Relaxed structures from a DFT study of SiICH3 adsorbed on Si-terminated tetragonal MoSi2(112)

They can include metastable forms and reference structures, such as a clean host or a free molecule. Learned potentials proposed many of the starting structures, and made any amorphous part.

A slab (CH3IMo24Si61), relaxed in rev-vdW-DF2 with the first 48 atoms held:
90
Lattice="12.8556 0 0 -3.222 9.6417 0 0 0 25" pbc="T T F"
Si 3.178 3.18 6
Si 9.606 3.18 6
Si -0.039 6.394 6
Si 6.389 6.394 6
Si 3.172 9.608 6
Si 9.6 9.608 6
Si 5.609 2.397 6.673
Si 12.036 2.397 6.673
Si 2.392 5.611 6.673
Si 8.82 5.611 6.673
Si -0.825 8.825 6.673
Si 5.603 8.825 6.673
Mo 1.581 1.583 7.321
Mo 8.009 1.583 7.321
Mo 4.793 4.797 7.321
Mo 11.22 4.797 7.321
Mo 1.576 8.011 7.321
Mo 8.004 8.011 7.321
Si 3.982 0.769 7.968
Si 10.41 0.769 7.968
Si 0.765 3.983 7.968
Si 7.193 3.983 7.968
Si 3.977 7.197 7.968
Si 10.404 7.197 7.968
Si 3.196 3.199 8.641
Si 9.624 3.199 8.641
Si -0.02 6.413 8.641
Si 6.407 6.413 8.641
Si 3.191 9.627 8.641
Si 9.619 9.627 8.641
Mo 5.597 2.385 9.289
Mo 12.024 2.385 9.289
Mo 2.38 5.599 9.289
Mo 8.808 5.599 9.289
Mo -0.836 8.813 9.289
Mo 5.591 8.813 9.289
Si 1.57 1.571 9.937
Si 7.997 1.571 9.937
Si 4.781 4.785 9.937
Si 11.209 4.785 9.937
Si 1.564 7.999 9.937
Si 7.992 7.999 9.937
Si 4 0.787 10.609
Si 10.428 0.787 10.609
Si 0.784 4.001 10.609
Si 7.212 4.001 10.609
Si 3.995 7.215 10.609
Si 10.423 7.215 10.609
Mo 3.189 3.19 11.273
Mo 9.618 3.187 11.264
Mo -0.028 6.399 11.258
Mo 6.398 6.399 11.261
Mo 3.183 9.614 11.263
Mo 9.61 9.624 11.267
Si 5.6 8.828 11.848
Si 5.605 2.398 11.852
Si 12.045 2.404 11.906
Si 2.373 5.626 11.852
Si 8.826 5.613 11.851
Si -0.827 8.835 11.857
Si 1.573 1.579 12.739
Si 8.018 1.565 12.727
Si 4.836 4.784 12.674
Si 11.229 4.772 12.741
Si 1.595 7.994 12.726
Si 8.011 7.99 12.73
Mo 4.025 0.804 13.17
Mo 10.433 0.796 13.156
Mo 0.824 4.048 13.218
Mo 7.236 4.023 13.174
Mo -2.409 7.235 13.17
Mo 4.035 7.248 13.175
Si 0.009 6.368 13.833
Si 9.657 9.555 13.85
Si 3.21 3.085 13.892
Si 9.651 3.152 13.859
Si 6.437 6.364 13.859
Si 3.212 9.564 13.862
Si 5.877 2.264 14.326
Si 2.806 5.409 14.282
Si 9.019 5.534 14.335
Si -0.554 8.689 14.348
Si 5.842 8.731 14.33
Si -0.679 2.132 14.474
Si 0.364 3.724 15.729
H -1.546 5.173 16.373
C -0.645 4.808 16.891
I 2.205 2.763 17.176
H -0.046 5.675 17.211
H -0.943 4.241 17.784

A slab (CH3IMo24Si61), relaxed in rev-vdW-DF2 with the first 48 atoms held:
90
Lattice="12.8556 0 0 -3.222 9.6417 0 0 0 25" pbc="T T F"
Si 3.178 3.18 6
Si 9.606 3.18 6
Si -0.039 6.394 6
Si 6.389 6.394 6
Si 3.172 9.608 6
Si 9.6 9.608 6
Si 5.609 2.397 6.673
Si 12.036 2.397 6.673
Si 2.392 5.611 6.673
Si 8.82 5.611 6.673
Si -0.825 8.825 6.673
Si 5.603 8.825 6.673
Mo 1.581 1.583 7.321
Mo 8.009 1.583 7.321
Mo 4.793 4.797 7.321
Mo 11.22 4.797 7.321
Mo 1.576 8.011 7.321
Mo 8.004 8.011 7.321
Si 3.982 0.769 7.968
Si 10.41 0.769 7.968
Si 0.765 3.983 7.968
Si 7.193 3.983 7.968
Si 3.977 7.197 7.968
Si 10.404 7.197 7.968
Si 3.196 3.199 8.641
Si 9.624 3.199 8.641
Si -0.02 6.413 8.641
Si 6.407 6.413 8.641
Si 3.191 9.627 8.641
Si 9.619 9.627 8.641
Mo 5.597 2.385 9.289
Mo 12.024 2.385 9.289
Mo 2.38 5.599 9.289
Mo 8.808 5.599 9.289
Mo -0.836 8.813 9.289
Mo 5.591 8.813 9.289
Si 1.57 1.571 9.937
Si 7.997 1.571 9.937
Si 4.781 4.785 9.937
Si 11.209 4.785 9.937
Si 1.564 7.999 9.937
Si 7.992 7.999 9.937
Si 4 0.787 10.609
Si 10.428 0.787 10.609
Si 0.784 4.001 10.609
Si 7.212 4.001 10.609
Si 3.995 7.215 10.609
Si 10.423 7.215 10.609
Mo 3.18 3.192 11.264
Mo 9.626 3.19 11.275
Mo -0.022 6.397 11.255
Mo 6.415 6.416 11.319
Mo 3.175 9.621 11.259
Mo 9.609 9.621 11.266
Si -0.819 8.827 11.843
Si 5.614 8.82 11.849
Si 5.604 2.399 11.853
Si 12.031 2.395 11.851
Si 2.393 5.608 11.852
Si 8.808 5.619 11.914
Si 1.579 1.571 12.708
Si 7.976 1.586 12.706
Si 4.766 4.785 12.731
Si 11.25 4.794 12.668
Si 1.564 8.005 12.723
Si 8.029 8.025 12.7
Mo -2.386 7.227 13.138
Mo 4.012 0.81 13.179
Mo 10.444 0.809 13.167
Mo 0.797 4.02 13.177
Mo 7.216 4 13.152
Mo 4.006 7.243 13.164
Si 6.343 0.007 13.854
Si 9.601 3.127 13.859
Si 3.162 3.208 13.865
Si -0.032 6.404 13.854
Si 6.303 6.38 13.897
Si 9.6 9.554 13.888
Si -0.628 2.3 14.325
Si 5.568 2.56 14.34
Si 2.383 5.736 14.344
Si -0.792 8.863 14.317
Si 5.456 9.081 14.309
Si 9.194 5.424 14.418
Si 7.603 6.274 15.879
H 6.468 4.256 16.786
I 8.231 8.388 17.108
C 6.674 5.263 17.174
H 5.722 5.755 17.422
H 7.281 5.193 18.087

A slab (CH3IMo24Si61), relaxed in rev-vdW-DF2 with the first 48 atoms held:
90
Lattice="12.8556 0 0 -3.222 9.6417 0 0 0 25" pbc="T T F"
Si 3.178 3.18 6
Si 9.606 3.18 6
Si -0.039 6.394 6
Si 6.389 6.394 6
Si 3.172 9.608 6
Si 9.6 9.608 6
Si 5.609 2.397 6.673
Si 12.036 2.397 6.673
Si 2.392 5.611 6.673
Si 8.82 5.611 6.673
Si -0.825 8.825 6.673
Si 5.603 8.825 6.673
Mo 1.581 1.583 7.321
Mo 8.009 1.583 7.321
Mo 4.793 4.797 7.321
Mo 11.22 4.797 7.321
Mo 1.576 8.011 7.321
Mo 8.004 8.011 7.321
Si 3.982 0.769 7.968
Si 10.41 0.769 7.968
Si 0.765 3.983 7.968
Si 7.193 3.983 7.968
Si 3.977 7.197 7.968
Si 10.404 7.197 7.968
Si 3.196 3.199 8.641
Si 9.624 3.199 8.641
Si -0.02 6.413 8.641
Si 6.407 6.413 8.641
Si 3.191 9.627 8.641
Si 9.619 9.627 8.641
Mo 5.597 2.385 9.289
Mo 12.024 2.385 9.289
Mo 2.38 5.599 9.289
Mo 8.808 5.599 9.289
Mo -0.836 8.813 9.289
Mo 5.591 8.813 9.289
Si 1.57 1.571 9.937
Si 7.997 1.571 9.937
Si 4.781 4.785 9.937
Si 11.209 4.785 9.937
Si 1.564 7.999 9.937
Si 7.992 7.999 9.937
Si 4 0.787 10.609
Si 10.428 0.787 10.609
Si 0.784 4.001 10.609
Si 7.212 4.001 10.609
Si 3.995 7.215 10.609
Si 10.423 7.215 10.609
Mo 3.187 3.186 11.262
Mo 9.617 3.186 11.259
Mo -0.03 6.401 11.263
Mo 6.397 6.411 11.263
Mo 3.186 9.615 11.265
Mo 9.612 9.619 11.271
Si 5.616 2.4 11.85
Si 2.387 5.614 11.847
Si 12.018 2.411 11.853
Si 8.818 5.621 11.855
Si -0.827 8.827 11.854
Si 5.616 8.831 11.901
Si 1.62 1.577 12.685
Si 8.025 1.562 12.746
Si 4.802 4.779 12.73
Si 11.233 4.778 12.73
Si 1.585 7.993 12.725
Si 7.994 8 12.748
Mo 4.028 0.811 13.176
Mo 10.473 0.826 13.222
Mo 0.821 4.036 13.176
Mo 7.234 4.024 13.164
Mo -2.408 7.229 13.172
Mo 3.997 7.223 13.153
Si 9.645 3.147 13.853
Si 3.226 3.151 13.862
Si -0.001 6.351 13.861
Si 6.44 6.362 13.851
Si 9.654 9.541 13.853
Si 3.218 9.591 13.855
Si -0.454 2.233 14.296
Si 5.815 2.328 14.335
Si 2.631 5.514 14.328
Si 9.072 5.481 14.344
Si -0.552 8.692 14.33
Si 5.661 8.617 14.47
Si 10.147 0.371 15.753
H 8.616 8.334 16.462
C 8.134 9.197 16.951
I 8.797 1.965 17.151
H 12.135 0.266 17.265
H 7.595 8.85 17.844

A slab (CH3IMo24Si61), relaxed in rev-vdW-DF2 with the first 48 atoms held:
90
Lattice="12.8556 0 0 -3.222 9.6417 0 0 0 25" pbc="T T F"
Si 3.178 3.18 6
Si 9.606 3.18 6
Si -0.039 6.394 6
Si 6.389 6.394 6
Si 3.172 9.608 6
Si 9.6 9.608 6
Si 5.609 2.397 6.673
Si 12.036 2.397 6.673
Si 2.392 5.611 6.673
Si 8.82 5.611 6.673
Si -0.825 8.825 6.673
Si 5.603 8.825 6.673
Mo 1.581 1.583 7.321
Mo 8.009 1.583 7.321
Mo 4.793 4.797 7.321
Mo 11.22 4.797 7.321
Mo 1.576 8.011 7.321
Mo 8.004 8.011 7.321
Si 3.982 0.769 7.968
Si 10.41 0.769 7.968
Si 0.765 3.983 7.968
Si 7.193 3.983 7.968
Si 3.977 7.197 7.968
Si 10.404 7.197 7.968
Si 3.196 3.199 8.641
Si 9.624 3.199 8.641
Si -0.02 6.413 8.641
Si 6.407 6.413 8.641
Si 3.191 9.627 8.641
Si 9.619 9.627 8.641
Mo 5.597 2.385 9.289
Mo 12.024 2.385 9.289
Mo 2.38 5.599 9.289
Mo 8.808 5.599 9.289
Mo -0.836 8.813 9.289
Mo 5.591 8.813 9.289
Si 1.57 1.571 9.937
Si 7.997 1.571 9.937
Si 4.781 4.785 9.937
Si 11.209 4.785 9.937
Si 1.564 7.999 9.937
Si 7.992 7.999 9.937
Si 4 0.787 10.609
Si 10.428 0.787 10.609
Si 0.784 4.001 10.609
Si 7.212 4.001 10.609
Si 3.995 7.215 10.609
Si 10.423 7.215 10.609
Mo 3.192 3.188 11.257
Mo 9.621 3.178 11.26
Mo -0.027 6.401 11.264
Mo 6.4 6.41 11.267
Mo 3.177 9.617 11.261
Mo 9.608 9.621 11.268
Si 2.395 5.618 11.845
Si -0.825 8.822 11.849
Si 5.584 8.847 11.823
Si 5.607 2.404 11.851
Si 12.033 2.391 11.94
Si 8.826 5.61 11.856
Si 1.615 1.596 12.647
Si 7.999 1.569 12.74
Si 4.793 4.78 12.738
Si 11.245 4.777 12.727
Si 1.58 7.991 12.738
Si 8.03 7.997 12.718
Mo 4.012 0.808 13.171
Mo 10.43 0.812 13.222
Mo 0.822 4.013 13.167
Mo 7.232 4.021 13.164
Mo -2.403 7.235 13.169
Mo 4.011 7.237 13.18
Si 9.629 3.172 13.818
Si 3.216 3.146 13.863
Si -0.004 6.34 13.871
Si 6.452 6.329 13.863
Si 3.203 9.591 13.861
Si 9.635 9.569 13.856
Si 5.793 2.324 14.339
Si 2.572 5.519 14.306
Si 5.869 8.635 14.251
Si -0.59 8.704 14.323
Si 9.051 5.515 14.351
Si -0.368 2.231 14.576
Si 10.726 1.236 15.746
H 9.268 3.061 16.683
C 9.55 2.042 16.987
H 8.632 1.439 17.07
I 8.373 8.867 17.07
H 10.034 2.08 17.973

A slab (CH3IMo24Si61), relaxed in rev-vdW-DF2 with the first 48 atoms held:
90
Lattice="12.8556 0 0 -3.222 9.6417 0 0 0 25" pbc="T T F"
Si 3.178 3.18 6
Si 9.606 3.18 6
Si -0.039 6.394 6
Si 6.389 6.394 6
Si 3.172 9.608 6
Si 9.6 9.608 6
Si 5.609 2.397 6.673
Si 12.036 2.397 6.673
Si 2.392 5.611 6.673
Si 8.82 5.611 6.673
Si -0.825 8.825 6.673
Si 5.603 8.825 6.673
Mo 1.581 1.583 7.321
Mo 8.009 1.583 7.321
Mo 4.793 4.797 7.321
Mo 11.22 4.797 7.321
Mo 1.576 8.011 7.321
Mo 8.004 8.011 7.321
Si 3.982 0.769 7.968
Si 10.41 0.769 7.968
Si 0.765 3.983 7.968
Si 7.193 3.983 7.968
Si 3.977 7.197 7.968
Si 10.404 7.197 7.968
Si 3.196 3.199 8.641
Si 9.624 3.199 8.641
Si -0.02 6.413 8.641
Si 6.407 6.413 8.641
Si 3.191 9.627 8.641
Si 9.619 9.627 8.641
Mo 5.597 2.385 9.289
Mo 12.024 2.385 9.289
Mo 2.38 5.599 9.289
Mo 8.808 5.599 9.289
Mo -0.836 8.813 9.289
Mo 5.591 8.813 9.289
Si 1.57 1.571 9.937
Si 7.997 1.571 9.937
Si 4.781 4.785 9.937
Si 11.209 4.785 9.937
Si 1.564 7.999 9.937
Si 7.992 7.999 9.937
Si 4 0.787 10.609
Si 10.428 0.787 10.609
Si 0.784 4.001 10.609
Si 7.212 4.001 10.609
Si 3.995 7.215 10.609
Si 10.423 7.215 10.609
Mo 3.185 3.183 11.258
Mo 9.62 3.171 11.321
Mo -0.028 6.406 11.264
Mo 6.394 6.413 11.254
Mo 3.182 9.619 11.262
Mo 9.614 9.619 11.282
Si 2.397 5.619 11.848
Si 5.585 8.831 11.845
Si 5.612 2.392 11.859
Si 12.011 2.428 11.854
Si 8.839 5.604 11.864
Si -0.824 8.819 11.86
Si 1.633 1.567 12.642
Si 8.004 1.608 12.733
Si 4.773 4.787 12.712
Si 1.583 8.007 12.725
Si 7.987 8.006 12.678
Si 11.24 4.78 12.785
Mo 4.024 0.814 13.182
Mo 10.476 0.775 13.227
Mo 0.832 4.028 13.153
Mo 7.204 4.045 13.155
Mo -2.402 7.229 13.168
Mo 4.008 7.226 13.168
Si 6.421 0.024 13.848
Si 6.374 6.404 13.838
Si 3.177 3.191 13.856
Si 9.541 3.39 13.938
Si -0.005 6.37 13.861
Si 9.619 9.499 13.883
Si -0.316 2.154 14.305
Si 2.475 5.633 14.347
Si 5.627 8.825 14.315
Si 5.555 2.585 14.365
Si 8.705 5.871 14.377
Si -0.607 8.727 14.351
Si 9.852 1.638 15.475
H 7.532 1.408 16.351
C 8.523 1.521 16.814
I 11.89 2.235 17.051
H 8.533 2.444 17.413
H 8.713 0.663 17.476
